Relaxed structures from a DFT study of interstitial H in amorphous In-Ga-Zn oxide (In:Ga:Zn = 1:3:2)

They can include metastable forms and reference structures, such as a clean host or a free molecule. Learned potentials proposed many of the starting structures, and made any amorphous part.

A periodic cell (Ga36HIn12O96Zn24, charge -1), relaxed in r2SCAN:
169
Lattice="12.8947 0 0 0 12.8947 0 0 0 12.8947" pbc="T T T"
O 6.684 10.125 0.104
O 9.612 2.859 0.297
Ga 10.587 4.443 0.255
O 11.28 8.302 0.306
O 6.279 6.924 0.47
O 3.26 7.374 0.65
Zn 3.476 3.179 0.748
O 6.139 12.729 0.663
O 6.9 2.98 0.763
Ga 0.704 4.903 0.849
O 12.188 3.74 0.947
In 5.091 8.527 0.977
O 4.106 10.35 1.059
Zn 2.28 11.158 1.137
O 0.918 9.678 1.235
Ga 7.522 11.414 1.333
O 8.836 12.748 1.337
In 6.694 5.017 1.416
Ga 6.169 1.433 1.483
O 10.269 5.731 1.546
Ga 10.103 9.622 1.522
Ga 10.669 12.51 1.468
O 0.34 6.545 1.632
O 2.217 4.341 1.693
Ga 11.509 7.077 1.741
Zn 1.821 7.909 1.764
O 0.87 1.512 1.931
O 4.468 2.004 2.091
O 11.322 10.916 2.096
Zn 9.059 1.818 2.182
O 8.45 9.87 2.344
O 10.835 1.049 2.563
O 2.864 12.201 2.732
In 12.16 2.558 2.842
O 5.07 4.668 2.785
Zn 4.593 11.418 2.776
Zn 2.464 1.157 2.902
O 10.963 8.399 2.885
O 7.249 1.515 3.015
O 4.928 7.856 3.019
O 6.443 11.318 2.97
O 7.868 5.521 3.058
Ga 9.637 5.093 3.213
In 12.71 9.848 3.26
O 9.966 3.309 3.439
Ga 1.896 4.354 3.485
Ga 4.625 3.052 3.632
Ga 4.491 6.193 3.637
O 1.46 8.561 3.587
O 0.102 4.283 3.768
O 2.689 5.932 3.996
Ga 7.694 10.35 3.988
O 2.785 2.851 4.071
O 0.673 11.554 4.155
H 10.902 12.318 4.164
O 10.833 5.997 4.301
Ga 7.3 0.518 4.533
Zn 4.559 8.894 4.585
O 8.447 11.968 4.578
O 12.774 1.61 4.745
O 4.018 10.728 4.657
Ga 12.31 12.771 4.735
Zn 7.207 5.767 4.863
Ga 1.818 7.361 4.896
Ga 2.372 11.543 4.91
In 10.475 7.921 5.049
O 5.46 2.471 5.104
O 8.995 9.511 5.242
O 11.68 9.652 5.181
Ga 12.212 5.046 5.303
O 5.336 5.974 5.279
Zn 9.439 2.964 5.354
O 6.411 9.494 5.41
O 2.632 0.379 5.536
O 8.38 7.041 5.747
In 10.094 11.262 5.653
O 8.203 4.425 5.841
O 0.42 6.597 5.758
O 3.371 7.891 5.79
O 6.02 12.7 5.765
O 8.095 1.59 5.878
In 1.334 2.108 6.163
Zn 5.27 10.966 6.2
Zn 6.803 3.216 6.295
O 10.814 4.087 6.265
In 4.367 1.163 6.391
Ga 7.749 8.604 6.357
O 1.826 10.483 6.459
O 11.909 12.063 6.473
O 0.426 4.048 6.594
Zn 12.843 10.275 6.584
Ga 4.32 6.588 6.722
Zn 9.455 5.62 6.871
O 10.821 7.128 6.99
O 3.09 2.647 7.07
Zn 1.138 5.679 7.426
In 7.34 0.236 7.489
O 3.088 5.499 7.513
O 9.223 11.893 7.505
Ga 11.771 3.184 7.641
O 0.001 1.656 7.769
Zn 11.252 0.233 7.924
O 4.335 10.798 7.868
O 6.238 3.866 7.997
O 5.525 7.054 8.024
Ga 2.681 10.013 8.004
O 5.396 1.059 8.144
O 10.332 1.922 8.051
O 8.32 8.909 8.094
O 12.472 9.43 8.308
Ga 3.166 3.893 8.368
Ga 11.904 7.639 8.36
Zn 6.75 5.581 8.606
O 2.964 8.347 8.679
Ga 8.512 10.687 8.707
O 6.829 11.381 8.666
O 8.68 5.969 8.776
O 0.407 6.588 8.934
O 7.695 1.486 9.055
O 11.609 4.31 9.073
Ga 6.086 2.436 9.191
Ga 8.958 7.723 9.398
O 1.717 3.648 9.473
Ga 4.56 7.7 9.535
Ga 5.303 10.722 9.459
O 12.023 12.291 9.53
Zn 0.317 1.099 9.616
Ga 9.353 1.883 9.588
Ga 12.879 10.649 9.641
O 1.831 10.758 9.557
O 4.308 3.348 9.758
O 10.732 7.576 9.802
O 2.165 0.671 9.858
Zn 10.021 4.986 9.91
Zn 1.715 7.571 10.003
O 5.497 9.083 10.232
O 9.242 10.418 10.291
O 6.075 5.889 10.485
Zn 2.757 2.346 10.597
O 9.204 3.398 10.618
In 0.129 4.311 10.585
O 3.413 6.657 10.592
Ga 2.622 12.046 10.717
O 4.434 11.678 10.81
O 9.777 0.679 10.892
O 6.467 2.992 10.999
Ga 5.214 4.349 11.051
O 8.225 7.863 11.083
O 12.65 2.211 11.236
O 12.237 10.4 11.339
In 10.58 11.711 11.332
Zn 11.617 7.226 11.472
O 0.566 7.934 11.515
O 11.227 5.298 11.625
Ga 7.189 6.575 11.8
Zn 8.174 9.686 11.813
Zn 10.87 1.769 12.061
Ga 8 3.287 12.079
O 1.4 5.194 12.07
Ga 3.078 6.057 12.286
O 2.613 2.046 12.432
O 1.813 12.061 12.383
O 4.341 4.673 12.613
O 8.048 5.116 12.572
Ga 12.877 9.284 12.607
Zn 5.163 11.377 12.559
O 11.662 0.092 12.845
In 0.824 1.022 12.814
O 9.589 10.532 12.88

A periodic cell (Ga36HIn12O96Zn24, charge -1), relaxed in HSE06:
169
Lattice="12.8947 0 0 0 12.8947 0 0 0 12.8947" pbc="T T T"
O 6.701 10.136 0.11
O 9.618 2.87 0.286
Ga 10.601 4.441 0.264
O 11.283 8.297 0.301
O 6.272 6.926 0.477
O 3.252 7.369 0.639
Zn 3.473 3.182 0.74
O 6.151 12.739 0.666
O 6.916 2.993 0.774
Ga 0.704 4.902 0.851
O 12.193 3.739 0.957
In 5.07 8.508 0.989
O 4.119 10.335 1.053
Zn 2.289 11.146 1.133
O 0.911 9.675 1.226
Ga 7.519 11.418 1.341
O 8.849 12.735 1.344
In 6.719 5.026 1.427
Ga 6.183 1.441 1.481
Ga 10.106 9.63 1.536
Ga 10.678 12.506 1.479
O 10.279 5.726 1.55
O 0.328 6.537 1.626
O 2.208 4.334 1.693
Ga 11.505 7.082 1.73
Zn 1.8 7.903 1.745
O 0.871 1.509 1.922
O 4.488 2.017 2.078
O 11.329 10.914 2.112
Zn 9.068 1.813 2.188
O 8.456 9.874 2.35
O 10.843 1.052 2.564
O 2.87 12.201 2.726
In 12.173 2.546 2.84
O 5.092 4.676 2.784
Zn 4.59 11.4 2.78
Zn 2.46 1.151 2.902
O 10.967 8.397 2.88
O 7.255 1.503 3.017
O 4.913 7.851 3.023
O 6.445 11.312 2.971
O 7.885 5.535 3.053
Ga 9.648 5.094 3.216
In 12.715 9.845 3.264
O 9.968 3.312 3.441
Ga 1.897 4.338 3.482
Ga 4.636 3.057 3.616
Ga 4.489 6.188 3.639
O 1.44 8.541 3.578
O 0.106 4.259 3.774
O 2.692 5.915 3.985
Ga 7.699 10.357 3.987
O 2.804 2.846 4.05
O 0.681 11.543 4.162
H 10.897 12.317 4.152
O 10.829 5.997 4.314
Ga 7.305 0.522 4.541
Zn 4.567 8.886 4.603
O 8.447 11.971 4.583
O 12.802 1.587 4.737
O 4.011 10.719 4.662
Ga 12.315 12.758 4.729
Zn 7.215 5.79 4.856
Ga 1.816 7.341 4.875
Ga 2.375 11.545 4.929
In 10.482 7.927 5.042
O 5.452 2.493 5.103
O 9.008 9.518 5.237
O 11.681 9.654 5.17
Ga 12.21 5.031 5.301
O 5.337 5.981 5.276
Zn 9.433 2.981 5.355
O 6.425 9.502 5.414
O 2.638 0.378 5.552
In 10.088 11.268 5.649
O 0.425 6.57 5.736
O 8.381 7.061 5.744
O 8.197 4.439 5.828
O 3.363 7.864 5.774
O 6.017 12.715 5.761
O 8.091 1.592 5.886
In 1.315 2.088 6.188
Zn 5.273 10.979 6.196
Zn 6.806 3.224 6.297
O 10.812 4.092 6.28
In 4.367 1.188 6.377
Ga 7.77 8.624 6.357
O 1.818 10.496 6.47
O 11.89 12.07 6.462
O 0.414 4.03 6.599
Zn 12.832 10.286 6.58
Ga 4.309 6.57 6.718
Zn 9.452 5.639 6.861
O 10.817 7.157 6.98
O 3.068 2.636 7.073
Zn 1.128 5.676 7.415
In 7.333 0.24 7.485
O 3.079 5.477 7.503
O 9.211 11.888 7.494
Ga 11.764 3.187 7.655
O 12.882 1.654 7.779
Zn 11.243 0.232 7.927
O 4.326 10.811 7.865
O 6.293 3.856 8.02
O 5.495 7.032 8.032
Ga 2.674 10.036 8.01
O 5.408 1.087 8.114
O 10.328 1.926 8.073
O 8.324 8.918 8.098
O 12.457 9.456 8.309
Ga 3.15 3.881 8.371
Ga 11.889 7.669 8.354
Zn 6.75 5.587 8.626
O 6.82 11.379 8.641
O 2.951 8.367 8.666
Ga 8.504 10.696 8.708
O 8.69 5.975 8.777
O 0.398 6.626 8.892
O 7.687 1.436 9.087
O 11.629 4.3 9.097
Ga 6.102 2.43 9.197
Ga 8.955 7.723 9.4
Ga 5.298 10.734 9.448
O 1.721 3.647 9.496
Ga 4.534 7.722 9.516
O 12.024 12.294 9.527
Zn 0.321 1.08 9.62
Ga 9.339 1.868 9.601
Ga 12.875 10.658 9.645
O 1.825 10.768 9.563
O 4.315 3.347 9.743
O 10.727 7.601 9.8
O 2.17 0.663 9.865
Zn 10.025 4.967 9.91
Zn 1.701 7.573 9.985
O 5.482 9.093 10.205
O 9.224 10.457 10.297
O 6.08 5.873 10.501
Zn 2.775 2.332 10.596
O 9.178 3.393 10.608
In 0.129 4.263 10.614
O 3.404 6.683 10.587
Ga 2.628 12.043 10.723
O 4.436 11.677 10.81
O 9.799 0.674 10.895
O 6.458 2.98 11.012
Ga 5.213 4.339 11.045
O 8.208 7.866 11.077
O 12.659 2.193 11.254
O 12.24 10.417 11.342
In 10.579 11.709 11.344
Zn 11.623 7.214 11.46
O 0.557 7.948 11.504
O 11.232 5.285 11.631
Ga 7.178 6.582 11.806
Zn 8.189 9.689 11.823
Zn 10.873 1.753 12.079
Ga 7.998 3.301 12.082
O 1.383 5.199 12.069
Ga 3.067 6.061 12.267
O 2.605 2.045 12.431
O 1.825 12.068 12.387
O 4.311 4.671 12.581
O 8.036 5.126 12.577
Ga 12.863 9.285 12.602
Zn 5.186 11.376 12.559
In 0.834 1.014 12.818
O 11.667 0.083 12.859
O 9.618 10.521 12.883

A periodic cell (Ga36HIn12O96Zn24, charge -1), relaxed in r2SCAN:
169
Lattice="12.8947 0 0 0 12.8947 0 0 0 12.8947" pbc="T T T"
O 11.592 0.171 0.135
O 6.634 10.003 0.107
O 9.343 10.661 0.088
Ga 10.64 4.465 0.249
O 9.676 2.874 0.323
O 11.214 8.409 0.291
O 6.321 6.895 0.538
O 6.296 12.653 0.508
Zn 3.375 3.281 0.602
O 3.273 7.44 0.601
O 12.23 3.764 0.936
Ga 0.727 4.961 0.875
O 7.134 2.741 1.005
In 5.128 8.531 1.024
O 4.085 10.356 1.08
O 0.892 9.719 1.232
Zn 2.29 11.181 1.16
Ga 7.625 11.352 1.274
Ga 5.971 1.284 1.406
In 6.732 4.966 1.477
O 10.288 5.768 1.509
O 0.333 6.633 1.549
Ga 10.086 9.621 1.515
O 8.884 12.891 1.541
O 2.245 4.421 1.693
Ga 11.507 7.13 1.691
Zn 1.847 7.96 1.726
Ga 10.693 12.57 1.703
O 4.313 2.072 1.764
O 0.845 1.525 1.894
Zn 8.821 1.965 2.027
O 11.293 10.893 2.123
O 8.474 9.824 2.367
Zn 2.542 1.232 2.729
O 2.873 12.25 2.748
O 5.187 4.549 2.83
O 6.428 11.151 2.838
Zn 4.605 11.472 2.82
In 12.211 2.588 2.867
O 10.98 8.388 2.897
O 4.931 7.784 3.026
O 7.974 5.408 3.079
O 11.221 0.625 3.188
Ga 9.76 5.066 3.191
O 6.007 1.159 3.283
O 10.189 3.275 3.312
In 12.719 9.823 3.262
Ga 2.04 4.265 3.501
H 8.377 1.729 3.597
Ga 4.848 2.769 3.571
O 1.473 8.535 3.566
O 0.226 4.329 3.74
Ga 4.575 6.09 3.657
O 2.949 2.75 3.989
Ga 7.637 10.331 3.972
O 2.781 5.862 4.052
O 0.673 11.558 4.128
O 10.888 5.984 4.311
Ga 12.43 0.064 4.472
Ga 7.333 0.635 4.497
O 8.413 11.985 4.491
Zn 4.561 8.883 4.556
O 0.123 1.741 4.718
O 4.003 10.723 4.656
Zn 7.27 5.715 4.861
Ga 1.869 7.318 4.861
Ga 2.388 11.609 4.905
In 10.456 7.918 5.032
O 8.937 9.495 5.225
O 11.606 9.72 5.152
O 5.399 2.771 5.322
Zn 9.479 2.9 5.264
Ga 12.303 5.028 5.286
O 5.429 6.043 5.301
O 6.379 9.495 5.428
In 9.973 11.258 5.62
O 2.686 0.369 5.66
O 0.455 6.609 5.741
O 8.308 4.389 5.807
O 8.395 7.031 5.753
O 3.379 7.907 5.788
O 6.058 12.718 5.812
O 8.104 1.583 5.978
O 11.703 12.286 6.083
O 10.88 4.021 6.195
Zn 5.245 11.01 6.2
In 1.409 2.104 6.253
In 4.442 1.233 6.4
Zn 6.895 3.246 6.401
Ga 7.713 8.579 6.364
Zn 12.776 10.433 6.49
O 1.758 10.571 6.463
O 0.475 4.075 6.64
Ga 4.355 6.619 6.705
Zn 9.519 5.593 6.841
O 10.837 7.133 6.96
O 3.123 2.645 7.172
Zn 1.153 5.734 7.438
In 7.321 0.236 7.525
O 3.117 5.551 7.522
O 9.253 11.867 7.527
Ga 11.793 3.199 7.633
O 12.863 1.634 7.742
Zn 11.197 0.255 7.785
O 4.288 10.851 7.87
O 5.547 7.064 8.037
Ga 2.626 10.081 7.995
O 10.32 1.959 8.089
O 8.327 8.891 8.099
O 5.396 1.068 8.209
O 6.46 3.832 8.159
O 12.365 9.561 8.215
Ga 11.897 7.736 8.307
Ga 3.191 3.961 8.387
Zn 6.782 5.617 8.648
O 6.822 11.348 8.636
O 2.966 8.42 8.665
Ga 8.508 10.665 8.72
O 8.739 5.957 8.768
O 0.408 6.713 8.891
O 11.639 4.326 9.076
O 7.686 1.348 9.209
Ga 6.123 2.389 9.283
Ga 8.979 7.702 9.4
Ga 5.278 10.751 9.441
O 11.944 12.325 9.408
O 1.725 3.696 9.463
Ga 4.552 7.761 9.505
Zn 0.255 1.057 9.587
Ga 9.35 1.851 9.614
O 1.742 10.744 9.578
Ga 12.778 10.699 9.616
O 2.109 0.628 9.829
O 4.338 3.368 9.762
O 10.758 7.711 9.778
Zn 10.018 4.925 9.898
Zn 1.712 7.651 9.989
O 5.537 9.11 10.201
O 9.177 10.427 10.346
Zn 2.757 2.303 10.481
O 6.114 5.874 10.517
O 9.177 3.37 10.649
In 0.146 4.284 10.613
O 3.406 6.716 10.556
Ga 2.577 12.022 10.721
O 4.389 11.652 10.822
O 9.761 0.689 10.97
Ga 5.234 4.351 11.06
O 8.271 7.786 11.112
O 12.603 2.192 11.199
O 6.417 2.916 11.154
Zn 11.637 7.249 11.417
O 12.161 10.519 11.357
O 0.527 8.045 11.483
In 10.454 11.73 11.452
O 11.217 5.328 11.602
Zn 8.068 9.624 11.771
Ga 7.196 6.538 11.86
Zn 10.883 1.784 12.079
Ga 8.008 3.204 12.13
O 1.387 5.26 12.068
Ga 3.081 6.119 12.25
O 2.468 2.15 12.315
O 1.784 12.074 12.398
O 4.341 4.744 12.585
O 7.978 5.017 12.632
Ga 12.843 9.373 12.596
Zn 5.158 11.295 12.559
In 0.789 1.034 12.787

A periodic cell (Ga36HIn12O96Zn24, charge -1), relaxed in HSE06:
169
Lattice="12.8947 0 0 0 12.8947 0 0 0 12.8947" pbc="T T T"
O 11.59 0.16 0.142
O 6.63 9.991 0.124
O 9.341 10.653 0.1
O 9.685 2.881 0.316
Ga 10.656 4.461 0.258
O 11.204 8.418 0.293
O 6.315 6.888 0.541
O 6.301 12.651 0.52
Zn 3.379 3.278 0.606
O 3.269 7.433 0.593
O 12.239 3.766 0.946
Ga 0.728 4.964 0.871
O 7.152 2.741 1
In 5.115 8.514 1.026
O 4.085 10.339 1.08
O 0.877 9.721 1.22
Zn 2.288 11.175 1.156
Ga 7.619 11.348 1.289
Ga 5.988 1.289 1.406
In 6.765 4.977 1.49
O 10.301 5.767 1.508
O 0.32 6.631 1.534
Ga 10.084 9.626 1.532
O 8.891 12.881 1.551
O 2.238 4.42 1.687
Ga 11.503 7.141 1.68
Zn 1.827 7.961 1.702
Ga 10.698 12.566 1.71
O 4.336 2.071 1.76
O 0.849 1.529 1.89
Zn 8.823 1.956 2.029
O 11.292 10.89 2.137
O 8.472 9.831 2.378
Zn 2.549 1.227 2.726
O 2.873 12.244 2.748
O 5.216 4.556 2.824
Zn 4.594 11.432 2.819
In 12.226 2.585 2.873
O 10.979 8.387 2.895
O 6.431 11.164 2.851
O 4.93 7.782 3.023
O 7.999 5.422 3.075
O 11.243 0.629 3.178
Ga 9.782 5.073 3.192
O 6.054 1.203 3.278
O 10.217 3.29 3.314
In 12.718 9.822 3.266
Ga 2.046 4.259 3.492
H 8.432 1.739 3.63
Ga 4.865 2.777 3.564
Ga 4.579 6.087 3.65
O 1.451 8.52 3.554
O 0.237 4.312 3.752
O 2.971 2.756 3.964
O 2.788 5.856 4.031
Ga 7.638 10.342 3.979
O 0.675 11.55 4.135
O 10.893 5.992 4.321
Ga 12.433 0.057 4.466
Ga 7.338 0.636 4.51
O 8.415 11.987 4.507
Zn 4.575 8.868 4.573
O 0.148 1.723 4.713
O 3.993 10.708 4.659
Ga 1.87 7.305 4.839
Zn 7.282 5.73 4.855
Ga 2.389 11.614 4.912
In 10.464 7.925 5.029
O 11.605 9.721 5.145
O 8.947 9.5 5.225
O 5.392 2.772 5.321
Zn 9.471 2.911 5.258
Ga 12.306 5.021 5.286
O 5.43 6.044 5.291
O 6.393 9.501 5.431
In 9.963 11.257 5.634
O 2.694 0.371 5.663
O 0.467 6.59 5.723
O 8.3 4.395 5.8
O 8.398 7.045 5.752
O 3.377 7.879 5.773
O 6.051 12.726 5.812
O 8.093 1.581 5.989
O 11.683 12.29 6.066
O 10.878 4.031 6.206
Zn 5.239 11.017 6.195
In 1.396 2.095 6.265
In 4.438 1.248 6.396
Zn 6.893 3.246 6.403
Ga 7.731 8.592 6.364
Zn 12.772 10.435 6.486
O 1.753 10.588 6.471
O 0.465 4.068 6.647
Ga 4.347 6.594 6.698
Zn 9.519 5.605 6.831
O 10.833 7.16 6.953
O 3.106 2.64 7.167
Zn 1.149 5.741 7.429
In 7.309 0.235 7.523
O 3.111 5.53 7.517
O 9.233 11.854 7.524
Ga 11.79 3.209 7.641
O 12.859 1.644 7.743
Zn 11.21 0.269 7.775
O 4.28 10.862 7.87
O 5.518 7.042 8.041
Ga 2.618 10.103 8.001
O 10.324 1.961 8.103
O 8.319 8.894 8.106
O 5.404 1.088 8.19
O 6.486 3.827 8.17
O 12.355 9.579 8.217
Ga 11.883 7.761 8.304
Ga 3.177 3.946 8.39
O 6.812 11.355 8.635
Zn 6.779 5.616 8.661
O 2.951 8.439 8.652
Ga 8.491 10.669 8.728
O 8.745 5.957 8.773
O 0.398 6.745 8.861
O 11.654 4.315 9.098
O 7.684 1.327 9.212
Ga 6.136 2.388 9.281
Ga 8.972 7.698 9.402
Ga 5.269 10.76 9.436
O 11.964 12.334 9.384
O 1.731 3.69 9.484
Ga 4.527 7.777 9.484
Zn 0.269 1.049 9.584
Ga 9.344 1.832 9.616
Ga 12.772 10.712 9.617
O 1.736 10.753 9.585
O 2.12 0.627 9.838
O 4.344 3.363 9.75
O 10.748 7.728 9.775
Zn 10.02 4.904 9.902
Zn 1.697 7.659 9.977
O 5.519 9.115 10.176
O 9.15 10.447 10.357
Zn 2.772 2.297 10.494
O 6.113 5.858 10.527
O 9.169 3.351 10.648
In 0.149 4.245 10.633
O 3.393 6.745 10.554
Ga 2.578 12.022 10.729
O 4.385 11.646 10.829
O 9.78 0.671 10.961
Ga 5.233 4.338 11.055
O 8.252 7.781 11.107
O 12.61 2.177 11.216
O 6.419 2.912 11.153
Zn 11.639 7.237 11.402
O 12.146 10.536 11.353
O 0.51 8.064 11.475
In 10.432 11.718 11.472
O 11.222 5.318 11.609
Zn 8.066 9.614 11.786
Ga 7.182 6.535 11.862
Zn 10.88 1.764 12.086
Ga 8.009 3.21 12.131
O 1.373 5.265 12.061
Ga 3.072 6.12 12.233
O 2.462 2.149 12.323
O 1.785 12.086 12.401
O 4.311 4.738 12.552
O 7.966 5.018 12.634
Ga 12.819 9.381 12.59
Zn 5.167 11.289 12.565
In 0.793 1.034 12.794

A periodic cell (Ga36HIn12O96Zn24, charge -1), relaxed in r2SCAN:
169
Lattice="12.8947 0 0 0 12.8947 0 0 0 12.8947" pbc="T T T"
O 11.647 0.149 0.027
O 9.44 10.629 0.041
O 6.664 10.089 0.087
Ga 10.598 4.428 0.245
O 9.62 2.844 0.315
O 11.217 8.321 0.293
O 6.29 6.92 0.459
O 6.288 12.74 0.528
O 3.274 7.376 0.628
O 6.922 2.968 0.73
Zn 3.454 3.18 0.721
Ga 0.692 4.896 0.84
O 12.183 3.718 0.964
In 5.105 8.542 0.96
O 4.088 10.363 1.015
Zn 2.262 11.153 1.103
O 0.912 9.664 1.221
Ga 7.602 11.42 1.284
Ga 6.157 1.414 1.409
In 6.697 5.007 1.39
O 10.268 5.699 1.544
Ga 10.075 9.606 1.512
O 8.932 12.853 1.479
O 0.313 6.556 1.584
Ga 10.744 12.511 1.567
O 2.225 4.366 1.671
Ga 11.479 7.071 1.723
Zn 1.828 7.895 1.733
O 0.9 1.579 1.891
O 4.468 1.983 2.028
Zn 8.978 1.847 2.146
O 11.329 10.856 2.071
O 8.447 9.912 2.352
O 2.826 12.201 2.707
O 5.083 4.652 2.763
Zn 4.549 11.408 2.762
Zn 2.449 1.151 2.897
In 12.185 2.532 2.868
O 10.912 8.368 2.871
O 6.398 11.3 2.859
O 11.164 0.705 2.974
O 7.166 1.558 2.984
O 7.89 5.441 3.036
O 4.945 7.847 3.001
Ga 9.658 5.015 3.2
O 9.98 3.179 3.347
In 12.737 9.827 3.266
Ga 1.918 4.341 3.469
Ga 4.657 3.017 3.582
Ga 4.507 6.181 3.622
O 1.514 8.55 3.551
O 0.122 4.287 3.752
O 2.817 2.832 4.031
O 2.711 5.914 3.994
Ga 7.626 10.391 3.967
O 0.59 11.609 4.114
O 10.812 5.936 4.311
Ga 7.174 0.603 4.526
Zn 4.521 8.912 4.535
Ga 12.1 12.829 4.547
O 3.969 10.739 4.628
O 8.28 12.031 4.552
O 12.788 1.618 4.78
Zn 7.24 5.808 4.825
Ga 1.831 7.357 4.876
Ga 2.291 11.551 4.897
In 10.47 7.92 5.027
O 5.479 2.428 5.069
O 11.812 9.502 5.153
O 9.046 9.621 5.217
Ga 12.228 5.033 5.3
O 5.366 5.959 5.261
Zn 9.454 2.916 5.359
O 6.415 9.522 5.371
In 10.087 11.488 5.417
O 2.607 0.357 5.585
O 0.439 6.591 5.742
O 8.406 7.101 5.687
O 8.233 4.433 5.776
O 3.391 7.883 5.764
O 5.958 12.711 5.772
O 8.062 1.607 5.868
In 1.332 2.115 6.165
O 10.825 4.014 6.234
Zn 5.222 10.963 6.167
Zn 6.798 3.259 6.253
Ga 7.81 8.686 6.302
In 4.347 1.163 6.404
O 1.834 10.413 6.416
O 0.429 4.065 6.593
Zn 12.829 10.175 6.576
Ga 4.343 6.589 6.693
Zn 9.467 5.607 6.828
O 12.499 12.143 6.795
O 3.105 2.687 7.03
O 10.836 7.073 6.967
H 0.401 12.522 7.195
Zn 1.153 5.691 7.413
In 7.334 0.237 7.463
O 3.102 5.523 7.502
O 9.321 11.916 7.479
Ga 11.78 3.148 7.634
O 0.059 1.694 7.812
Zn 11.1 0.086 7.932
O 4.32 10.819 7.858
O 6.235 3.872 7.961
O 5.518 7.061 8.016
Ga 2.665 10.023 7.99
O 10.361 1.865 8.06
O 8.363 8.924 8.06
O 5.393 1.052 8.153
Ga 3.18 3.914 8.349
O 12.433 9.399 8.34
Ga 11.891 7.601 8.356
Zn 6.73 5.587 8.589
O 6.868 11.364 8.6
O 8.661 5.953 8.732
O 2.949 8.367 8.685
Ga 8.574 10.698 8.667
O 0.403 6.56 8.945
O 7.711 1.504 9.014
O 11.591 4.293 9.054
Ga 6.092 2.443 9.164
Ga 8.935 7.702 9.357
Ga 5.322 10.74 9.424
O 1.742 3.686 9.467
Ga 4.55 7.72 9.517
O 1.779 10.775 9.529
Zn 0.258 1.081 9.629
Ga 9.362 1.879 9.584
O 11.954 12.289 9.586
O 4.319 3.346 9.732
Ga 12.824 10.642 9.658
O 2.128 0.663 9.834
O 10.703 7.509 9.785
Zn 10.019 4.999 9.887
Zn 1.704 7.576 10.002
O 5.521 9.097 10.189
O 9.231 10.446 10.294
Zn 2.746 2.338 10.547
In 0.134 4.341 10.544
O 6.074 5.883 10.473
O 9.236 3.395 10.62
O 3.41 6.677 10.587
Ga 2.613 12.043 10.691
O 4.43 11.675 10.786
O 9.734 0.697 10.931
O 6.482 2.996 10.968
Ga 5.215 4.341 11.034
O 8.217 7.86 11.049
O 12.647 2.225 11.235
O 12.181 10.413 11.371
In 10.537 11.739 11.385
Zn 11.591 7.224 11.465
O 0.525 7.95 11.496
O 11.235 5.291 11.623
Ga 7.19 6.57 11.784
Zn 8.121 9.686 11.76
Zn 10.878 1.79 12.048
Ga 8.009 3.284 12.055
O 1.395 5.195 12.061
Ga 3.082 6.052 12.274
O 2.639 2.032 12.387
O 1.789 12.062 12.353
O 8.06 5.112 12.549
Zn 5.185 11.376 12.542
O 4.346 4.668 12.595
Ga 12.847 9.284 12.612
In 0.841 1.04 12.792
